Relaxed structures: I4/mmm MoSi2(110) on R-3 ZnTiO3(0001)

4 cells of MoSi2(110) on 3 of ZnTiO3(0001), with [1-1-1] along [10-10]; the film is strained by −2.7% and −2.9% in the plane and +0.7% along its normal. The learned potential PET-MAD placed the film on the substrate, for up to three pairs of terminations. DFT then relaxed up to 6 Å on each side of the interface, with the rest of the substrate held and the rest of the film rigid, and the same atoms of each slab alone.

The interface (24 Mo, 72 O, 48 Si, 24 Ti and 24 Zn atoms), relaxed in r2SCAN+rVV10:
192
Lattice="0 8.7805 0 -7.6041 -4.3902 0 0 0 44.8" pbc="T T F"
Zn -5.073 -0.001 7.208
Zn -0.004 -0.001 7.208
Zn -2.538 4.39 7.208
O -6.638 -2.811 7.441
O -4.187 -1.629 7.441
O -6.926 0.046 7.44
O -1.856 0.046 7.44
O -4.103 1.579 7.441
O -6.721 2.761 7.441
O -1.652 2.761 7.441
O -4.391 4.436 7.44
O -1.569 5.969 7.441
Ti -2.537 -1.466 8.266
Ti -5.072 2.924 8.266
Ti -0.003 2.924 8.266
Ti -5.071 -2.928 8.752
Ti -2.537 1.462 8.752
Ti -0.002 5.852 8.752
O -6.029 -1.551 9.622
O -3.251 -0.058 9.621
O -5.932 1.6 9.619
O -0.863 1.6 9.619
O -3.495 2.839 9.622
O -5.785 4.333 9.621
O -0.716 4.333 9.621
O -3.397 5.991 9.619
O -0.96 7.23 9.622
Zn -5.07 -0.002 10.482
Zn -2.536 4.388 10.482
Zn -0.001 8.778 10.482
Zn -2.535 -1.464 11.2
Zn -5.07 2.926 11.2
Zn 0 2.926 11.2
O -6.752 -3.09 12.042
O -4.369 -1.389 12.042
O -6.622 0.088 12.042
O -1.553 0.088 12.042
O -4.217 1.301 12.042
O -6.904 3.002 12.042
O -1.835 3.002 12.042
O -4.087 4.478 12.042
O -1.682 5.691 12.042
Ti -5.069 -2.927 12.857
Ti -2.535 1.463 12.857
Ti 0 5.854 12.857
Ti -5.069 0 13.418
Ti 0 0 13.418
Ti -2.535 4.39 13.418
O -5.77 -1.538 14.233
O -3.387 0.163 14.233
O -6.052 1.375 14.233
O -0.982 1.375 14.233
O -3.235 2.852 14.233
O -5.922 4.553 14.233
O -0.852 4.553 14.233
O -3.517 5.766 14.233
O -0.7 7.242 14.233
Zn -2.535 -1.463 15.066
Zn -5.069 2.927 15.066
Zn 0 2.927 15.066
Zn -5.069 -2.927 15.817
Zn -2.535 1.463 15.817
Zn 0 5.854 15.817
O -6.904 -2.852 16.649
O -4.087 -1.376 16.649
O -6.752 -0.163 16.649
O -1.682 -0.163 16.649
O -4.369 1.538 16.649
O -6.622 3.015 16.649
O -1.553 3.015 16.649
O -4.217 4.227 16.649
O -1.835 5.929 16.649
Ti -5.069 0 17.465
Ti 0 0 17.465
Ti -2.535 4.39 17.465
Ti -2.535 -1.463 18.026
Ti -5.069 2.927 18.026
Ti 0 2.927 18.026
O -5.922 -1.301 18.841
O -3.517 -0.088 18.841
O -5.77 1.389 18.841
O -0.7 1.388 18.841
O -3.387 3.09 18.841
O -6.052 4.302 18.841
O -0.982 4.302 18.841
O -3.235 5.779 18.841
O -0.852 7.48 18.841
Zn -5.078 -2.926 19.647
Zn -7.595 1.45 19.674
Zn -2.523 1.454 19.661
Zn -5.054 -0.022 20.414
Zn -7.593 4.339 20.444
Zn -2.526 4.363 20.413
O -6.619 -2.873 21.214
O -4.197 -1.653 21.241
O -1.847 0.011 21.243
O -1.685 2.718 21.211
O -1.552 5.918 21.228
O -6.865 0.034 21.253
O -4.139 1.494 21.338
O -6.698 2.719 21.317
O -4.356 4.373 21.262
Ti -0.019 2.893 22.096
Ti -2.513 7.253 22.127
Ti -5.031 2.944 22.205
Ti -7.579 1.421 22.596
Ti -2.536 1.4 22.576
Ti -5.075 5.841 22.555
O -0.725 4.282 23.309
O -6.032 -1.61 23.405
O -0.865 1.562 23.36
O -3.464 2.775 23.45
O -5.776 4.331 23.428
O -3.413 5.951 23.379
O -0.952 7.172 23.401
O -3.178 -0.109 23.503
O -6.061 1.537 23.716
Zn -5.034 -0.064 23.936
Zn -2.506 4.374 24.007
Zn -0.023 8.757 24.043
Mo -6.344 1.143 26.25
Si -0.083 3.345 26.237
Si -1.324 1.145 26.336
Si -5.105 3.327 26.322
Si -3.883 5.534 26.298
Si -1.325 5.481 26.277
Si -0.086 7.709 26.338
Mo -6.413 -3.284 26.395
Si -5.162 -1.119 26.368
Mo -2.634 -1.061 26.352
Si -3.845 1.152 26.397
Mo -2.608 3.328 26.425
Si -7.031 -2.181 28.559
Mo -4.494 -2.166 28.622
Si -5.773 0.033 28.567
Si -3.224 0.005 28.582
Mo -0.698 0.014 28.59
Si -7.019 2.195 28.564
Mo -4.512 2.208 28.619
Si -1.966 2.227 28.599
Si -5.767 4.422 28.577
Si -3.231 4.407 28.581
Mo -0.685 4.418 28.581
Si -1.972 6.613 28.551
Mo -6.402 -3.276 30.864
Si -5.128 -1.082 30.871
Mo -2.592 -1.081 30.867
Mo -6.4 1.115 30.869
Si -3.868 1.117 30.874
Si -1.325 1.11 30.875
Si -5.129 3.307 30.877
Mo -2.593 3.312 30.866
Si -0.064 3.316 30.866
Si -3.865 5.51 30.876
Si -1.323 5.502 30.863
Si -0.064 7.702 30.87
Si -7.031 -2.182 33.149
Mo -4.497 -2.178 33.149
Si -5.765 0.021 33.15
Si -3.229 0.013 33.149
Mo -0.694 0.017 33.149
Si -7.031 2.208 33.149
Mo -4.497 2.212 33.149
Si -1.963 2.216 33.15
Si -5.765 4.411 33.15
Si -3.229 4.404 33.149
Mo -0.694 4.407 33.149
Si -1.963 6.606 33.15
Mo -6.395 -3.275 35.396
Si -5.127 -1.081 35.435
Mo -2.593 -1.08 35.396
Mo -6.395 1.115 35.396
Si -3.862 1.117 35.436
Si -1.325 1.114 35.435
Si -5.127 3.31 35.435
Mo -2.593 3.31 35.396
Si -0.06 3.312 35.436
Si -3.862 5.507 35.436
Si -1.325 5.505 35.435
Si -0.06 7.703 35.436
Mo -4.49 -2.175 37.605
Mo -0.688 0.02 37.605
Mo -4.49 2.215 37.605
Mo -0.688 4.41 37.605
Si -7.017 -2.191 37.701
Si -5.769 0.037 37.7
Si -3.215 0.004 37.701
Si -7.017 2.199 37.701
Si -1.966 2.232 37.7
Si -5.769 4.427 37.7
Si -3.215 4.394 37.701
Si -1.966 6.622 37.7

The strained slab of I4/mmm MoSi2(110) alone (24 Mo and 48 Si atoms), relaxed in r2SCAN+rVV10:
72
Lattice="0 8.7805 0 -7.6041 -4.3902 0 0 0 25.6" pbc="T T F"
Si -5.076 -1.225 7.094
Si -3.832 1.015 7.094
Si -1.274 0.97 7.094
Si -5.076 3.165 7.094
Si -0.03 3.21 7.094
Si -3.832 5.405 7.094
Si -1.274 5.361 7.093
Si -0.03 7.601 7.094
Mo -6.355 -3.398 7.177
Mo -2.553 -1.203 7.177
Mo -6.355 0.993 7.177
Mo -2.553 3.188 7.177
Si -6.984 -2.31 9.354
Mo -4.455 -2.301 9.397
Si -5.727 -0.096 9.353
Si -3.182 -0.115 9.354
Mo -0.652 -0.105 9.397
Si -6.984 2.08 9.354
Mo -4.454 2.09 9.397
Si -1.925 2.099 9.353
Si -5.727 4.294 9.353
Si -3.181 4.275 9.354
Mo -0.652 4.285 9.397
Si -1.925 6.49 9.353
Mo -6.356 -3.399 11.658
Si -5.085 -1.206 11.655
Mo -2.554 -1.203 11.658
Mo -6.356 0.992 11.658
Si -3.824 0.994 11.654
Si -1.283 0.99 11.654
Si -5.085 3.185 11.654
Mo -2.554 3.187 11.658
Si -0.022 3.189 11.654
Si -3.824 5.384 11.654
Si -1.283 5.38 11.654
Si -0.022 7.579 11.654
Si -6.99 -2.305 13.931
Mo -4.455 -2.302 13.931
Si -5.724 -0.103 13.931
Si -3.188 -0.11 13.931
Mo -0.653 -0.107 13.931
Si -6.99 2.085 13.931
Mo -4.455 2.088 13.931
Si -1.922 2.092 13.931
Si -5.724 4.287 13.931
Si -3.188 4.28 13.931
Mo -0.653 4.283 13.931
Si -1.922 6.483 13.931
Mo -6.354 -3.399 16.177
Si -5.086 -1.204 16.217
Mo -2.552 -1.203 16.177
Mo -6.354 0.992 16.177
Si -3.821 0.994 16.217
Si -1.284 0.991 16.217
Si -5.086 3.186 16.217
Mo -2.552 3.187 16.177
Si -0.019 3.189 16.217
Si -3.821 5.384 16.217
Si -1.284 5.381 16.217
Si -0.019 7.579 16.217
Mo -4.449 -2.299 18.387
Mo -0.647 -0.104 18.387
Mo -4.449 2.091 18.387
Mo -0.647 4.286 18.387
Si -6.976 -2.315 18.483
Si -5.728 -0.087 18.481
Si -3.174 -0.12 18.483
Si -6.976 2.075 18.483
Si -1.925 2.108 18.481
Si -5.728 4.303 18.481
Si -3.174 4.27 18.483
Si -1.925 6.498 18.481
